Relaxed surfaces of SrMnPF (P4/nmm)

Miller indices refer to the conventional cell with roughly a = 4.0 Å, c = 9.0 Å. A slab's termination, or an adsorbate's site, needn't be the most stable one. Unless it was free, the lattice is the bulk crystal's, which may come from another functional.

A (001) slab (8 F, 8 Mn, 8 P and 8 Sr atoms), relaxed in r2SCAN with the first 18 atoms held:
32
Lattice="5.7118 0 0 0 5.7118 0 0 0 33.3288" pbc="T T F"
P 4.284 0 12.213
P 1.428 2.856 12.213
Mn 0 1.428 13.599
Mn 2.856 1.428 13.599
Mn 0 4.284 13.599
Mn 2.856 4.284 13.599
P 1.428 0 14.985
P 4.284 2.856 14.985
Sr 4.284 0 16.664
Sr 1.428 2.856 16.664
F 0 1.428 18.081
F 2.856 1.428 18.081
F 0 4.284 18.081
F 2.856 4.284 18.081
Sr 1.428 0 19.498
Sr 4.284 2.856 19.498
P 4.284 0 21.178
P 1.428 2.856 21.178
Sr 4.284 0 7.998
F 2.883 1.4 9.1
F 5.684 1.4 9.1
F 2.883 4.311 9.1
F 5.684 4.311 9.1
Sr 1.428 0 10.475
Sr 4.284 2.856 10.475
Mn 2.873 1.411 22.561
Mn 5.695 1.411 22.561
Mn 2.873 4.301 22.561
Mn 5.695 4.301 22.561
P 1.428 0 23.955
P 4.284 2.856 23.955
Sr 1.428 2.856 25.124

A (114) slab (12 F, 12 Mn, 12 P and 12 Sr atoms), relaxed in r2SCAN:
48
Lattice="5.7118 0 0 0 14.5209 0 0 0 24.6813" pbc="T T F"
Sr 0 0.869 7.835
P 0 8.104 7.779
F 1.361 2.809 7.882
F 4.351 2.809 7.882
Mn 1.329 10.094 8.033
Mn 4.383 10.094 8.033
P 0 12.082 8.101
Sr 0 4.821 8.287
P 2.856 5.793 9.527
Sr 2.856 12.939 9.525
F 1.479 0.52 9.622
F 4.233 0.52 9.622
Mn 1.432 7.779 9.696
Mn 4.28 7.779 9.696
Sr 2.856 2.616 9.837
P 2.856 9.775 9.878
P 0 3.56 11.213
Sr 0 10.801 11.216
Mn 1.429 5.549 11.491
Mn 4.283 5.548 11.491
F 1.419 12.814 11.489
F 4.292 12.814 11.489
Sr 0 0.298 11.685
P 0 7.514 11.706
P 2.856 1.307 12.975
Sr 2.856 8.524 12.996
Mn 1.427 3.273 13.19
Mn 4.285 3.273 13.19
F 1.437 10.528 13.192
F 4.275 10.528 13.192
P 2.856 5.262 13.469
Sr 2.856 12.541 13.466
Sr 0 6.206 14.844
P 0 13.567 14.804
Mn 1.424 1.042 14.985
Mn 4.288 1.042 14.986
F 1.377 8.301 15.059
F 4.335 8.301 15.059
P 0 3.028 15.154
Sr 0 10.403 15.156
Sr 2.856 4 16.395
P 2.856 11.26 16.581
Mn 1.527 13.248 16.648
Mn 4.185 13.248 16.648
F 1.495 6.012 16.8
F 4.217 6.012 16.799
Sr 2.856 7.952 16.847
P 2.856 0.718 16.903

A (001) slab (4 F, 4 Mn, 4 P and 4 Sr atoms), relaxed in r2SCAN with the first 8 atoms held:
16
Lattice="4.0388 0 0 0 4.0388 0 0 0 31.6491" pbc="T T F"
P 3.029 3.029 12.213
Mn 3.029 1.01 13.599
Mn 1.01 3.029 13.599
P 1.01 1.01 14.985
Sr 3.029 3.029 16.664
F 3.029 1.01 18.081
F 1.01 3.029 18.081
Sr 1.01 1.01 19.498
Sr 3.029 3.029 7.772
F 3.029 1.01 9.112
F 1.01 3.029 9.112
Sr 1.01 1.01 10.635
P 3.029 3.029 21.142
Mn 3.029 1.01 22.473
Mn 1.01 3.029 22.473
P 1.01 1.01 23.599

A (112) slab (10 F, 10 Mn, 10 P and 10 Sr atoms), relaxed in r2SCAN:
40
Lattice="5.7118 0 0 0 10.6294 0 0 0 25.9534" pbc="T T F"
P 0 9.44 7.825
Sr 2.856 4.232 7.944
F 1.515 2.34 8.123
F 4.196 2.34 8.124
Mn 1.352 7.636 8.281
Mn 4.36 7.636 8.281
Sr 2.856 0.325 8.505
P 5.711 5.649 8.601
Sr 0 2.613 9.961
P 2.856 7.94 10.116
F 1.456 0.725 10.536
F 4.255 0.725 10.536
Mn 1.413 6.022 10.588
Mn 4.3 6.022 10.589
P 2.856 4.106 11.036
Sr 0 9.433 11.021
Sr 2.856 1.15 12.5
P 0 6.436 12.544
Mn 1.415 4.491 12.977
Mn 4.298 4.491 12.977
F 1.451 9.806 12.977
F 4.26 9.806 12.977
P 0 2.546 13.409
Sr 2.856 7.832 13.454
P 2.856 4.876 14.917
Sr 0 10.178 14.932
Mn 1.413 2.96 15.365
Mn 4.3 2.96 15.365
F 1.456 8.257 15.418
F 4.255 8.257 15.418
P 2.856 1.042 15.838
Sr 0 6.369 15.992
P 5.711 3.333 17.353
Sr 2.856 8.656 17.448
Mn 1.352 1.346 17.672
Mn 4.36 1.346 17.672
F 1.515 6.642 17.83
F 4.196 6.642 17.83
Sr 2.856 4.75 18.009
P 0 10.172 18.128
